Relaxed structures from a DFT study of these cases:
- HfCl4 adsorbed on a full inhibitor layer of 2,2,6,6-tetramethyl-3,5-heptanedione (enol) (bound by Hthd + NH2* → C11H19O2* + NH3; 1.7 per nm²) on amorphous Si3N4 with 4.3 NH2 and 4.3 NH per nm²
- the reaction N-H* + HfCl4 → N-HfCl3* + HCl at a full inhibitor layer of 2,2,6,6-tetramethyl-3,5-heptanedione (enol) (bound by Hthd + NH2* → C11H19O2* + NH3; 1.7 per nm²) on amorphous Si3N4 with 4.3 NH2 and 4.3 NH per nm²
- the reaction [C11H19O2]* + HfCl4 → Cl* + [C11H19O2]HfCl3 at a full inhibitor layer of 2,2,6,6-tetramethyl-3,5-heptanedione (enol) (bound by Hthd + NH2* → C11H19O2* + NH3; 1.7 per nm²) on amorphous Si3N4 with 4.3 NH2 and 4.3 NH per nm²
- HfCl4 adsorbed on a full inhibitor layer of 2,2,6,6-tetramethyl-3,5-heptanedione (enol) (bound by Hthd + NH2* → C11H19O2* + NH3; 1.7 per nm²), less one molecule per cell, on amorphous Si3N4 with 4.3 NH2 and 4.3 NH per nm²
- the reaction N-H* + HfCl4 → N-HfCl3* + HCl at a full inhibitor layer of 2,2,6,6-tetramethyl-3,5-heptanedione (enol) (bound by Hthd + NH2* → C11H19O2* + NH3; 1.7 per nm²), less one molecule per cell, on amorphous Si3N4 with 4.3 NH2 and 4.3 NH per nm²
- the reaction [C11H19O2]* + HfCl4 → Cl* + [C11H19O2]HfCl3 at a full inhibitor layer of 2,2,6,6-tetramethyl-3,5-heptanedione (enol) (bound by Hthd + NH2* → C11H19O2* + NH3; 1.7 per nm²), less one molecule per cell, on amorphous Si3N4 with 4.3 NH2 and 4.3 NH per nm²

They can include metastable forms and reference structures, such as a clean host or a free molecule. Learned potentials proposed many of the starting structures, and made any amorphous part.

A slab (C11H45N45O2Si31), relaxed in r2SCAN+rVV10 with the first 39 atoms held:
134
Lattice="10.7284 0 0 0.5929 10.8538 0 0 0 27.5" pbc="T T F"
H 2.188 4.547 6
H 5.754 2.33 6.18
H 10.494 4.261 6.169
H 3.997 7.335 6.398
H 6.981 8.052 6.417
H 3.483 2.948 6.589
H 6.258 10.457 6.727
H 5.228 4.859 6.786
Si 1.007 4.577 6.898
H 1.956 8.568 7.009
H 10.335 1.802 7.178
N 3.734 6.919 7.282
Si 5.192 1.868 7.478
N 3.711 2.662 7.536
N 8.811 6.255 7.483
H 2.967 10.382 7.474
N 5.474 0.144 7.553
H 8.732 0.884 7.605
H 11.187 8.916 7.608
N 0.959 6.191 7.706
Si 7.428 7.49 7.714
N 8.138 0.096 7.828
Si 4.791 5.75 7.882
Si 2.231 7.385 7.867
N 10.335 8.554 8.019
N 1.193 3.546 8.275
Si 10.277 6.88 8.401
N 3.258 10.443 8.433
Si 10.619 2.415 8.501
N 6.178 6.616 8.522
Si 6.697 0.455 8.707
N 6.376 2.136 8.839
Si 2.889 3.427 8.774
Si 9.291 9.658 8.783
Si 8.696 4.95 8.914
N 7.897 8.588 8.904
N 9.094 3.269 8.985
N 3.942 4.813 9.137
N 2.371 7.853 9.543
Si 2.255 0.792 9.618
N 0.531 1.13 9.563
Si 3.485 9.259 9.629
Si 7.503 3.03 9.841
N 9.796 5.97 9.78
N 7.274 4.742 9.889
N 3.066 2.263 10.003
N 4.977 8.621 9.995
Si 6.635 8.918 10.034
Si 6.425 6.2 10.213
N 9.637 10.496 10.326
N 7.096 10.53 10.352
Si 3.927 5.09 10.826
N 3.421 10.557 10.811
Si 10.515 0.255 10.9
Si 1.971 7.058 11.098
N 7.03 7.593 11.098
N 5.017 6.278 11.249
N 2.303 5.334 11.273
Si 10.038 5.742 11.431
N 7.805 2.479 11.462
Si 8.412 10.298 11.527
Si 3.651 2.448 11.627
N 4.63 3.789 11.613
Si 4.712 7.94 11.616
N 0.958 9.675 11.625
N 10.528 4.11 11.769
N 0.389 7.041 11.756
N 3.04 7.984 12.137
N 4.739 1.273 12.247
N 10.488 1.353 12.271
Si 9.448 2.783 12.278
Si 4.384 10.704 12.259
Si 1.431 4.248 12.368
Si 10.641 8.555 12.433
N 8.966 8.829 12.389
Si 6.467 1.761 12.537
H 5.12 3.992 12.481
N 8.741 6.01 12.507
Si 7.913 7.484 12.544
N 2.209 2.699 12.593
N 5.239 9.273 12.599
Si 2.147 9.349 12.836
N 7.296 0.311 12.887
Si 1.273 1.375 13.21
H 8.536 5.285 13.185
N 2.934 10.826 13.316
H 5.863 9.163 13.389
H 7.772 0.181 13.775
N 6.277 2.893 13.808
N 9.123 3.217 13.924
N 0.877 8.78 13.882
N 1.313 4.897 13.976
H 0.97 5.851 14
N 6.953 7.528 13.983
H 7.136 3.318 14.149
H 6.297 6.763 14.09
H 9.918 3.737 14.292
H 9.008 2.4 14.526
H 5.638 2.652 14.549
H 2.171 4.86 14.511
H 0.999 8.1 14.618
O 0.838 1.676 14.794
H 3.628 1.722 14.772
H 7.463 7.643 14.846
O 8.953 0.655 15.325
H 2.913 3.154 15.517
H 7.931 9.644 15.61
C 3.386 2.194 15.723
H 3.872 10.295 15.799
H 9.232 8.474 15.87
C 1.101 1.113 15.965
C 9.515 0.175 16.311
H 4.316 2.376 16.268
C 8.518 9.133 16.373
C 2.492 1.309 16.585
C 0.157 0.429 16.67
C 3.766 10.795 16.764
H 7.848 8.525 16.988
H 7.055 0.748 17.148
H 4.168 0.086 17.194
C 9.253 10.148 17.251
H 3.197 10.147 17.431
H 0.491 0.028 17.613
C 7.637 0.229 17.911
H 1.846 2.962 17.852
H 10.829 8.784 17.89
C 2.334 1.99 17.956
C 10.043 9.404 18.326
H 3.322 2.148 18.395
H 8.132 0.977 18.536
H 7.549 10.508 18.543
H 1.748 1.388 18.65
H 9.369 8.748 18.882
H 10.499 10.085 19.048

A slab (C11H45N45O2Si31), relaxed in r2SCAN+rVV10 with the first 39 atoms held:
134
Lattice="10.7284 0 0 0.5929 10.8538 0 0 0 27.5" pbc="T T F"
H 2.188 4.547 6
H 5.754 2.33 6.18
H 10.494 4.261 6.169
H 3.997 7.335 6.398
H 6.981 8.052 6.417
H 3.483 2.948 6.589
H 6.258 10.457 6.727
H 5.228 4.859 6.786
Si 1.007 4.577 6.898
H 1.956 8.568 7.009
H 10.335 1.802 7.178
N 3.734 6.919 7.282
Si 5.192 1.868 7.478
N 3.711 2.662 7.536
N 8.811 6.255 7.483
H 2.967 10.382 7.474
N 5.474 0.144 7.553
H 8.732 0.884 7.605
H 11.187 8.916 7.608
N 0.959 6.191 7.706
Si 7.428 7.49 7.714
N 8.138 0.096 7.828
Si 4.791 5.75 7.882
Si 2.231 7.385 7.867
N 10.335 8.554 8.019
N 1.193 3.546 8.275
Si 10.277 6.88 8.401
N 3.258 10.443 8.433
Si 10.619 2.415 8.501
N 6.178 6.616 8.522
Si 6.697 0.455 8.707
N 6.376 2.136 8.839
Si 2.889 3.427 8.774
Si 9.291 9.658 8.783
Si 8.696 4.95 8.914
N 7.897 8.588 8.904
N 9.094 3.269 8.985
N 3.942 4.813 9.137
N 2.371 7.853 9.543
Si 2.253 0.796 9.612
N 0.532 1.135 9.559
Si 3.474 9.261 9.638
Si 7.5 3.03 9.847
N 9.786 5.98 9.784
N 7.278 4.749 9.902
N 3.062 2.266 10.005
N 4.975 8.641 9.991
Si 6.623 8.932 10.006
Si 6.406 6.201 10.217
N 7.096 10.534 10.339
N 9.644 10.516 10.307
Si 3.924 5.073 10.827
N 3.395 10.563 10.812
Si 10.522 0.259 10.894
Si 2.006 7.062 11.11
N 6.933 7.642 11.149
N 4.997 6.271 11.224
N 2.308 5.33 11.287
Si 10.046 5.755 11.436
N 7.795 2.465 11.467
Si 8.423 10.294 11.494
Si 3.637 2.441 11.634
N 4.631 3.774 11.619
Si 4.794 7.944 11.631
N 0.96 9.673 11.61
N 0.414 7.038 11.75
N 10.519 4.116 11.768
N 3.086 8.01 12.136
N 4.717 1.251 12.241
N 10.474 1.353 12.267
Si 9.441 2.785 12.277
N 8.971 8.811 12.311
Si 4.336 10.699 12.272
Si 1.423 4.248 12.378
Si 10.643 8.548 12.406
Si 6.442 1.735 12.53
H 5.099 3.997 12.495
N 8.762 6.043 12.534
N 2.196 2.693 12.603
Si 7.894 7.491 12.565
N 5.225 9.286 12.698
Si 2.139 9.34 12.833
N 7.237 0.252 12.862
H 6.185 9.585 12.86
H 8.438 5.258 13.089
Si 1.25 1.371 13.22
N 2.905 10.821 13.322
H 7.746 0.164 13.741
N 6.265 2.835 13.822
N 9.107 3.226 13.918
N 0.865 8.77 13.863
N 1.295 4.879 13.989
H 0.937 5.826 14.036
N 6.964 7.397 13.994
H 7.105 3.295 14.159
H 6.227 8.037 14.244
H 9.895 3.754 14.291
H 8.988 2.412 14.521
H 2.144 4.828 14.538
H 5.61 2.608 14.554
H 0.981 8.093 14.602
O 0.808 1.646 14.806
H 3.588 1.637 14.845
H 7.383 6.963 14.802
O 8.925 0.588 15.169
H 7.612 9.71 15.461
H 2.861 3.031 15.652
H 9.588 8.178 15.675
C 3.326 2.058 15.816
H 3.864 10.169 15.763
C 1.041 0.956 15.924
C 9.442 0.001 16.118
H 4.245 2.203 16.39
C 0.088 0.195 16.524
C 7.723 9.979 16.512
H 6.745 0.139 16.639
C 2.407 1.125 16.602
C 9.688 8.452 16.727
C 3.691 10.613 16.745
H 10.738 8.344 17.012
C 9.18 9.882 16.958
H 7.11 9.296 17.107
H 4.654 10.746 17.244
H 9.101 7.751 17.327
H 3.094 9.92 17.341
H 0.989 10.549 17.431
H 1.676 2.703 17.919
C 2.183 1.738 17.997
C 9.276 10.235 18.449
H 3.148 1.894 18.485
H 8.419 0.427 18.625
H 1.58 1.089 18.633
H 10.274 10.064 18.855
H 8.58 9.61 19.014

A slab (C11H45N45O2Si31), relaxed in r2SCAN+rVV10 with the first 39 atoms held:
134
Lattice="10.7284 0 0 0.5929 10.8538 0 0 0 27.5" pbc="T T F"
H 2.188 4.547 6
H 5.754 2.33 6.18
H 10.494 4.261 6.169
H 3.997 7.335 6.398
H 6.981 8.052 6.417
H 3.483 2.948 6.589
H 6.258 10.457 6.727
H 5.228 4.859 6.786
Si 1.007 4.577 6.898
H 1.956 8.568 7.009
H 10.335 1.802 7.178
N 3.734 6.919 7.282
Si 5.192 1.868 7.478
N 3.711 2.662 7.536
N 8.811 6.255 7.483
H 2.967 10.382 7.474
N 5.474 0.144 7.553
H 8.732 0.884 7.605
H 11.187 8.916 7.608
N 0.959 6.191 7.706
Si 7.428 7.49 7.714
N 8.138 0.096 7.828
Si 4.791 5.75 7.882
Si 2.231 7.385 7.867
N 10.335 8.554 8.019
N 1.193 3.546 8.275
Si 10.277 6.88 8.401
N 3.258 10.443 8.433
Si 10.619 2.415 8.501
N 6.178 6.616 8.522
Si 6.697 0.455 8.707
N 6.376 2.136 8.839
Si 2.889 3.427 8.774
Si 9.291 9.658 8.783
Si 8.696 4.95 8.914
N 7.897 8.588 8.904
N 9.094 3.269 8.985
N 3.942 4.813 9.137
N 2.371 7.853 9.543
Si 2.257 0.793 9.618
N 0.534 1.132 9.558
Si 3.481 9.26 9.634
Si 7.5 3.031 9.842
N 9.795 5.968 9.782
N 7.274 4.744 9.89
N 3.066 2.264 10.005
N 4.975 8.622 9.997
Si 6.631 8.922 10.032
Si 6.425 6.202 10.217
N 7.094 10.533 10.346
N 9.637 10.506 10.318
Si 3.926 5.086 10.825
N 3.42 10.561 10.815
Si 10.522 0.249 10.889
Si 1.973 7.051 11.087
N 7.016 7.607 11.115
N 5.016 6.275 11.249
N 2.299 5.328 11.262
Si 10.037 5.746 11.436
N 7.797 2.48 11.466
Si 8.414 10.308 11.517
Si 3.641 2.446 11.632
N 4.625 3.784 11.617
Si 4.715 7.939 11.62
N 0.969 9.665 11.597
N 0.394 7.043 11.739
N 10.522 4.116 11.793
N 3.039 7.979 12.124
N 4.721 1.268 12.258
N 10.484 1.349 12.263
Si 9.443 2.778 12.273
Si 4.364 10.7 12.276
Si 1.434 4.261 12.383
Si 10.648 8.551 12.418
N 8.981 8.844 12.378
Si 6.45 1.754 12.536
H 5.112 3.995 12.484
N 8.727 6.019 12.5
Si 7.925 7.506 12.549
N 2.202 2.699 12.601
N 5.215 9.268 12.624
Si 2.142 9.325 12.834
N 7.273 0.302 12.877
Si 1.259 1.373 13.211
H 8.565 5.321 13.215
N 2.9 10.813 13.327
H 5.912 9.205 13.357
H 7.755 0.148 13.757
N 6.263 2.873 13.818
N 9.108 3.192 13.93
N 0.907 8.634 13.885
N 1.366 4.931 13.98
H 1.127 5.919 14.032
N 7.035 7.623 14.03
H 7.102 3.33 14.159
H 6.327 6.92 14.206
H 9.911 3.685 14.32
H 8.959 2.37 14.508
H 5.594 2.657 14.54
H 2.218 4.792 14.51
H 0.59 9.283 14.598
O 0.84 1.719 14.792
H 3.284 2.462 14.91
H 7.611 7.718 14.856
O 9.201 0.269 15.004
H 3.817 0.868 15.45
H 7.685 9.84 15.673
C 3.498 1.855 15.791
C 1.064 1.209 15.999
C 9.55 0.111 16.174
H 6.843 0.594 16.335
H 4.321 2.317 16.343
H 1.535 3.775 16.333
C 0.154 0.425 16.643
H 9.582 8.359 16.586
C 7.737 10.428 16.589
C 2.287 1.762 16.723
C 1.888 3.182 17.177
C 9.138 10.406 17.197
H 7.016 10.024 17.303
C 9.551 8.957 17.5
H 0.401 0.125 17.648
H 2.752 3.681 17.624
H 3.456 10.743 17.677
C 2.678 0.931 17.946
H 1.091 3.136 17.921
H 10.537 8.906 17.965
H 8.829 8.503 18.184
H 8.352 1.434 18.274
H 3.597 1.339 18.371
C 8.551 0.382 18.487
H 1.92 0.962 18.729
H 9.5 0.319 19.019
H 7.769 0.019 19.158

A slab (C11Cl4H45HfN45O2Si31), relaxed in r2SCAN+rVV10 with the first 39 atoms held:
139
Lattice="10.7284 0 0 0.5929 10.8538 0 0 0 27.5" pbc="T T F"
H 2.188 4.547 6
H 5.754 2.33 6.18
H 10.494 4.261 6.169
H 3.997 7.335 6.398
H 6.981 8.052 6.417
H 3.483 2.948 6.589
H 6.258 10.457 6.727
H 5.228 4.859 6.786
Si 1.007 4.577 6.898
H 1.956 8.568 7.009
H 10.335 1.802 7.178
N 3.734 6.919 7.282
Si 5.192 1.868 7.478
N 3.711 2.662 7.536
N 8.811 6.255 7.483
H 2.967 10.382 7.474
N 5.474 0.144 7.553
H 8.732 0.884 7.605
H 11.187 8.916 7.608
N 0.959 6.191 7.706
Si 7.428 7.49 7.714
N 8.138 0.096 7.828
Si 4.791 5.75 7.882
Si 2.231 7.385 7.867
N 10.335 8.554 8.019
N 1.193 3.546 8.275
Si 10.277 6.88 8.401
N 3.258 10.443 8.433
Si 10.619 2.415 8.501
N 6.178 6.616 8.522
Si 6.697 0.455 8.707
N 6.376 2.136 8.839
Si 2.889 3.427 8.774
Si 9.291 9.658 8.783
Si 8.696 4.95 8.914
N 7.897 8.588 8.904
N 9.094 3.269 8.985
N 3.942 4.813 9.137
N 2.371 7.853 9.543
Si 2.255 0.793 9.62
N 0.531 1.131 9.563
Si 3.484 9.26 9.629
Si 7.5 3.029 9.848
N 9.8 5.975 9.791
N 7.273 4.743 9.883
N 3.072 2.258 10.001
N 4.975 8.626 9.987
Si 6.631 8.925 10.03
Si 6.427 6.201 10.217
N 7.097 10.534 10.343
N 9.641 10.498 10.322
Si 3.93 5.083 10.824
N 3.406 10.55 10.821
Si 10.51 0.268 10.9
Si 1.977 7.042 11.078
N 7.003 7.611 11.111
N 5.013 6.275 11.24
N 2.298 5.328 11.257
Si 10.02 5.735 11.45
N 7.804 2.477 11.468
Si 8.411 10.305 11.519
Si 3.647 2.447 11.63
N 4.629 3.786 11.614
Si 4.731 7.937 11.609
N 0.946 9.678 11.638
N 10.526 4.115 11.811
N 0.41 7.017 11.8
N 3.036 7.975 12.102
N 4.732 1.27 12.25
N 10.487 1.355 12.273
Si 9.442 2.78 12.289
Si 4.384 10.705 12.272
Si 1.448 4.268 12.382
Si 10.631 8.543 12.397
N 8.974 8.826 12.367
H 5.111 3.998 12.485
N 8.687 6.001 12.473
Si 6.462 1.756 12.556
N 2.199 2.698 12.578
Si 7.892 7.495 12.564
N 5.232 9.274 12.598
Si 2.188 9.344 12.786
N 7.299 0.308 12.877
Si 1.272 1.383 13.219
H 8.592 5.362 13.255
N 2.914 10.819 13.324
H 5.826 9.151 13.415
H 7.744 0.093 13.766
N 6.255 2.867 13.824
N 9.086 3.195 13.933
N 0.953 8.619 13.903
N 1.47 4.987 13.965
N 6.957 7.606 13.998
H 7.031 3.43 14.146
H 6.176 6.968 14.097
H 9.84 3.709 14.375
H 8.856 2.409 14.531
H 5.511 2.775 14.496
H 0.584 9.352 14.52
H 1.659 4.249 14.646
O 0.898 1.748 14.797
H 7.505 7.544 14.848
O 9.328 0.038 14.913
H 3.569 1.845 14.874
Hf 1.362 6.695 15.012
Cl 3.615 7.621 15.268
Cl 9.771 6.982 15.619
H 6.745 0.387 15.69
H 3.015 3.296 15.74
C 3.387 2.277 15.859
H 7.862 9.563 15.873
C 1.104 1.17 15.995
H 3.953 10.415 15.972
C 9.526 0.197 16.123
H 4.852 6.019 16.178
H 4.34 2.35 16.388
C 7.693 10.498 16.409
Cl 5.838 5.215 16.467
C 0.119 0.493 16.637
C 2.445 1.408 16.688
C 3.122 0.045 16.92
H 7.898 2.235 16.908
C 8.368 0.111 17.121
H 6.901 10.336 17.141
Cl 1.695 5.736 17.165
H 4.047 0.198 17.479
H 3.079 10.223 17.493
H 0.321 0.225 17.664
C 8.146 1.52 17.698
H 1.658 3.031 17.922
H 9.568 9 17.86
C 2.212 2.1 18.043
H 9.029 1.886 18.226
C 9.303 9.984 18.252
H 7.311 1.497 18.402
H 3.178 2.339 18.493
H 1.669 1.457 18.738
H 8.429 9.865 18.896
H 10.121 10.343 18.878

A slab (C11Cl3H44HfN45O2Si31), relaxed in r2SCAN+rVV10 with the first 39 atoms held:
137
Lattice="10.7284 0 0 0.5929 10.8538 0 0 0 27.5" pbc="T T F"
H 2.188 4.547 6
H 5.754 2.33 6.18
H 10.494 4.261 6.169
H 3.997 7.335 6.398
H 6.981 8.052 6.417
H 3.483 2.948 6.589
H 6.258 10.457 6.727
H 5.228 4.859 6.786
Si 1.007 4.577 6.898
H 1.956 8.568 7.009
H 10.335 1.802 7.178
N 3.734 6.919 7.282
Si 5.192 1.868 7.478
N 3.711 2.662 7.536
N 8.811 6.255 7.483
H 2.967 10.382 7.474
N 5.474 0.144 7.553
H 8.732 0.884 7.605
H 11.187 8.916 7.608
N 0.959 6.191 7.706
Si 7.428 7.49 7.714
N 8.138 0.096 7.828
Si 4.791 5.75 7.882
Si 2.231 7.385 7.867
N 10.335 8.554 8.019
N 1.193 3.546 8.275
Si 10.277 6.88 8.401
N 3.258 10.443 8.433
Si 10.619 2.415 8.501
N 6.178 6.616 8.522
Si 6.697 0.455 8.707
N 6.376 2.136 8.839
Si 2.889 3.427 8.774
Si 9.291 9.658 8.783
Si 8.696 4.95 8.914
N 7.897 8.588 8.904
N 9.094 3.269 8.985
N 3.942 4.813 9.137
N 2.371 7.853 9.543
Si 2.255 0.793 9.62
N 0.532 1.13 9.562
Si 3.483 9.261 9.63
Si 7.501 3.03 9.846
N 9.799 5.975 9.791
N 7.272 4.742 9.882
N 3.073 2.258 9.999
N 4.976 8.628 9.986
Si 6.632 8.925 10.03
Si 6.427 6.201 10.217
N 7.098 10.534 10.344
N 9.643 10.496 10.323
Si 3.93 5.083 10.825
N 3.404 10.551 10.822
Si 10.513 0.265 10.902
Si 1.977 7.043 11.079
N 7.002 7.612 11.113
N 5.013 6.275 11.238
N 2.3 5.328 11.26
Si 10.021 5.735 11.449
N 7.806 2.479 11.466
Si 8.412 10.301 11.52
Si 3.647 2.449 11.629
N 4.633 3.785 11.611
Si 4.732 7.937 11.608
N 0.947 9.678 11.644
N 10.527 4.115 11.808
N 0.409 7.019 11.795
N 3.039 7.977 12.099
N 4.733 1.271 12.248
N 10.492 1.355 12.273
Si 9.446 2.779 12.286
Si 4.385 10.705 12.271
Si 1.447 4.269 12.388
Si 10.632 8.54 12.402
N 8.974 8.823 12.371
H 5.11 3.999 12.484
N 8.686 5.999 12.473
Si 6.463 1.757 12.551
N 2.202 2.699 12.578
Si 7.89 7.492 12.567
N 5.233 9.274 12.598
Si 2.19 9.342 12.792
N 7.302 0.31 12.877
Si 1.275 1.383 13.218
H 8.594 5.363 13.256
N 2.917 10.819 13.327
H 5.842 9.166 13.406
H 7.742 0.092 13.768
N 6.26 2.876 13.819
N 9.095 3.176 13.938
N 0.96 8.612 13.904
N 1.459 4.984 13.97
N 6.957 7.606 14.002
H 6.126 7.035 14.11
H 7.073 3.377 14.157
H 9.833 3.724 14.368
H 8.927 2.369 14.529
H 5.545 2.73 14.513
H 0.592 9.337 14.529
H 1.634 4.243 14.651
O 0.911 1.75 14.801
O 9.334 0.051 14.917
H 3.594 1.84 14.868
H 7.503 7.545 14.853
Hf 1.381 6.689 15.03
Cl 3.622 7.553 15.272
Cl 9.767 7.027 15.604
H 6.772 0.378 15.735
H 3.028 3.289 15.732
C 3.407 2.272 15.853
H 7.883 9.55 15.879
C 1.128 1.156 15.989
H 3.97 10.397 15.955
C 9.552 0.175 16.127
H 4.359 2.345 16.386
C 7.724 10.474 16.436
C 0.152 0.462 16.629
C 2.47 1.393 16.68
C 3.15 0.031 16.904
H 7.956 2.198 16.981
C 8.41 0.067 17.141
Cl 1.614 5.723 17.192
H 6.939 10.301 17.174
H 4.082 0.184 17.453
H 3.113 10.208 17.484
H 0.366 0.176 17.648
C 8.201 1.463 17.753
H 9.612 8.938 17.832
H 1.696 3.021 17.915
C 2.236 2.081 18.037
C 9.358 9.915 18.247
H 9.089 1.809 18.284
H 7.369 1.428 18.46
H 3.202 2.304 18.496
H 1.68 1.443 18.725
H 8.493 9.789 18.902
H 10.187 10.26 18.867

A slab (C11Cl4H45HfN45O2Si31), relaxed in r2SCAN+rVV10 with the first 39 atoms held:
139
Lattice="10.7284 0 0 0.5929 10.8538 0 0 0 27.5" pbc="T T F"
H 2.188 4.547 6
H 5.754 2.33 6.18
H 10.494 4.261 6.169
H 3.997 7.335 6.398
H 6.981 8.052 6.417
H 3.483 2.948 6.589
H 6.258 10.457 6.727
H 5.228 4.859 6.786
Si 1.007 4.577 6.898
H 1.956 8.568 7.009
H 10.335 1.802 7.178
N 3.734 6.919 7.282
Si 5.192 1.868 7.478
N 3.711 2.662 7.536
N 8.811 6.255 7.483
H 2.967 10.382 7.474
N 5.474 0.144 7.553
H 8.732 0.884 7.605
H 11.187 8.916 7.608
N 0.959 6.191 7.706
Si 7.428 7.49 7.714
N 8.138 0.096 7.828
Si 4.791 5.75 7.882
Si 2.231 7.385 7.867
N 10.335 8.554 8.019
N 1.193 3.546 8.275
Si 10.277 6.88 8.401
N 3.258 10.443 8.433
Si 10.619 2.415 8.501
N 6.178 6.616 8.522
Si 6.697 0.455 8.707
N 6.376 2.136 8.839
Si 2.889 3.427 8.774
Si 9.291 9.658 8.783
Si 8.696 4.95 8.914
N 7.897 8.588 8.904
N 9.094 3.269 8.985
N 3.942 4.813 9.137
N 2.371 7.853 9.543
Si 2.264 0.797 9.606
N 0.543 1.147 9.567
Si 3.477 9.26 9.638
Si 7.495 3.037 9.829
N 9.792 5.96 9.8
N 7.269 4.747 9.889
N 3.101 2.256 9.981
N 4.977 8.64 9.994
Si 6.627 8.926 10.018
Si 6.403 6.204 10.223
N 7.1 10.536 10.347
N 9.642 10.536 10.306
Si 3.887 5.107 10.812
N 3.407 10.569 10.803
Si 10.532 0.25 10.891
Si 1.968 7.086 11.108
N 6.959 7.629 11.135
N 2.26 5.352 11.238
N 4.984 6.283 11.223
N 7.773 2.468 11.456
Si 10.01 5.756 11.476
Si 8.428 10.313 11.502
Si 3.635 2.454 11.609
Si 4.766 7.95 11.639
N 0.955 9.659 11.596
N 4.597 3.82 11.658
N 11.109 7.049 11.768
N 10.479 4.12 11.914
N 3.063 8.02 12.138
N 4.72 1.269 12.228
N 10.473 1.339 12.276
Si 9.406 2.748 12.291
N 8.943 8.846 12.325
Si 4.331 10.71 12.266
Si 1.459 4.289 12.409
Si 10.616 8.564 12.421
Si 6.433 1.751 12.505
N 2.186 2.699 12.518
N 8.679 6.02 12.525
H 4.756 4.173 12.595
Si 7.867 7.507 12.591
N 5.213 9.298 12.683
Si 2.121 9.352 12.847
N 7.285 0.322 12.882
H 6.168 9.558 12.9
Si 1.282 1.403 13.185
N 2.893 10.84 13.293
H 8.819 5.583 13.439
H 6.505 3.829 13.5
N 6.288 2.893 13.84
H 8.116 10.842 13.806
N 1.714 5.021 13.92
N 0.832 8.816 13.866
N 8.994 2.8 14.029
H 1.596 6.017 14.025
N 7 7.499 14.038
H 5.344 2.928 14.216
H 9.201 1.851 14.346
H 6.226 8.086 14.295
H 9.725 3.375 14.453
H 7.128 6.746 14.703
H 0.871 8.234 14.689
H 1.548 4.531 14.786
Cl 0.955 1.971 15.145
H 3.635 0.641 15.388
H 9.137 8.862 15.614
Cl 9.093 5.147 15.77
Hf 7.471 3.196 15.895
Cl 5.746 4.961 15.87
H 11.03 10.536 15.871
H 4.691 9.92 16.058
O 8.283 1.228 16.153
C 3.569 0 16.266
O 5.76 2.018 16.33
H 3.107 10.626 16.427
C 9.144 8.761 16.702
H 3.475 2.694 16.919
C 7.932 0.293 16.978
H 9.863 7.982 16.969
H 8.157 8.418 17.014
C 10.947 10.465 16.953
C 5.593 1.014 17.105
H 0.914 9.695 17.296
H 10.657 0.566 17.387
C 9.54 10.084 17.382
C 6.644 0.185 17.486
C 4.161 0.706 17.496
C 3.418 2.018 17.771
H 2.369 1.804 17.982
H 7.026 10.22 18.15
Cl 7.798 3.34 18.252
H 5.035 9.643 18.516
H 3.847 2.53 18.636
C 4.645 10.643 18.714
C 9.524 9.908 18.91
H 3.591 10.532 18.977
H 10.314 9.209 19.189
H 8.583 9.502 19.278
H 9.116 0.004 19.415
H 4.572 0.204 19.579

A slab (ClH26N45Si31), relaxed in r2SCAN+rVV10 with the first 39 atoms held:
103
Lattice="10.7284 0 0 0.5929 10.8538 0 0 0 27.5" pbc="T T F"
H 2.188 4.547 6
H 5.754 2.33 6.18
H 10.494 4.261 6.169
H 3.997 7.335 6.398
H 6.981 8.052 6.417
H 3.483 2.948 6.589
H 6.258 10.457 6.727
H 5.228 4.859 6.786
Si 1.007 4.577 6.898
H 1.956 8.568 7.009
H 10.335 1.802 7.178
N 3.734 6.919 7.282
Si 5.192 1.868 7.478
N 3.711 2.662 7.536
N 8.811 6.255 7.483
H 2.967 10.382 7.474
N 5.474 0.144 7.553
H 8.732 0.884 7.605
H 11.187 8.916 7.608
N 0.959 6.191 7.706
Si 7.428 7.49 7.714
N 8.138 0.096 7.828
Si 4.791 5.75 7.882
Si 2.231 7.385 7.867
N 10.335 8.554 8.019
N 1.193 3.546 8.275
Si 10.277 6.88 8.401
N 3.258 10.443 8.433
Si 10.619 2.415 8.501
N 6.178 6.616 8.522
Si 6.697 0.455 8.707
N 6.376 2.136 8.839
Si 2.889 3.427 8.774
Si 9.291 9.658 8.783
Si 8.696 4.95 8.914
N 7.897 8.588 8.904
N 9.094 3.269 8.985
N 3.942 4.813 9.137
N 2.371 7.853 9.543
Si 2.256 0.797 9.613
N 0.535 1.141 9.568
Si 3.474 9.261 9.639
Si 7.496 3.03 9.846
N 9.789 5.979 9.785
N 7.278 4.748 9.902
N 3.067 2.267 10.005
N 4.975 8.639 9.99
Si 6.624 8.93 10.009
Si 6.406 6.202 10.218
N 7.103 10.533 10.341
N 9.651 10.519 10.306
Si 3.92 5.078 10.825
N 3.403 10.565 10.809
Si 10.528 0.256 10.901
Si 2.002 7.067 11.111
N 6.939 7.639 11.146
N 4.995 6.273 11.226
N 2.303 5.334 11.281
Si 10.047 5.751 11.44
N 7.786 2.456 11.467
Si 8.433 10.291 11.489
Si 3.646 2.44 11.631
N 4.633 3.778 11.614
Si 4.783 7.945 11.631
N 0.962 9.667 11.613
N 10.522 4.108 11.767
N 0.414 7.035 11.759
N 3.08 8.015 12.139
N 4.724 1.248 12.236
N 10.47 1.349 12.286
Si 9.438 2.786 12.269
N 8.967 8.813 12.309
Si 4.337 10.699 12.274
Si 1.433 4.254 12.383
Si 10.64 8.547 12.413
Si 6.441 1.74 12.535
H 5.084 4.015 12.493
N 8.755 6.038 12.523
N 2.205 2.694 12.599
Si 7.893 7.488 12.564
N 5.225 9.283 12.692
H 6.187 9.57 12.849
N 7.269 0.269 12.862
Si 2.135 9.344 12.85
H 8.465 5.263 13.11
Si 1.267 1.375 13.226
N 2.91 10.824 13.317
H 7.62 0.011 13.771
N 6.238 2.805 13.847
N 9.06 3.279 13.89
N 0.848 8.786 13.869
N 1.331 4.9 13.98
N 6.975 7.41 14
H 1.211 5.901 14.054
H 6.992 3.393 14.172
H 6.229 8.041 14.245
H 9.861 3.764 14.292
H 8.81 2.537 14.532
H 5.494 2.659 14.509
H 2.013 4.575 14.65
H 0.922 8.164 14.658
H 7.399 6.987 14.811
Cl 0.783 1.717 15.212
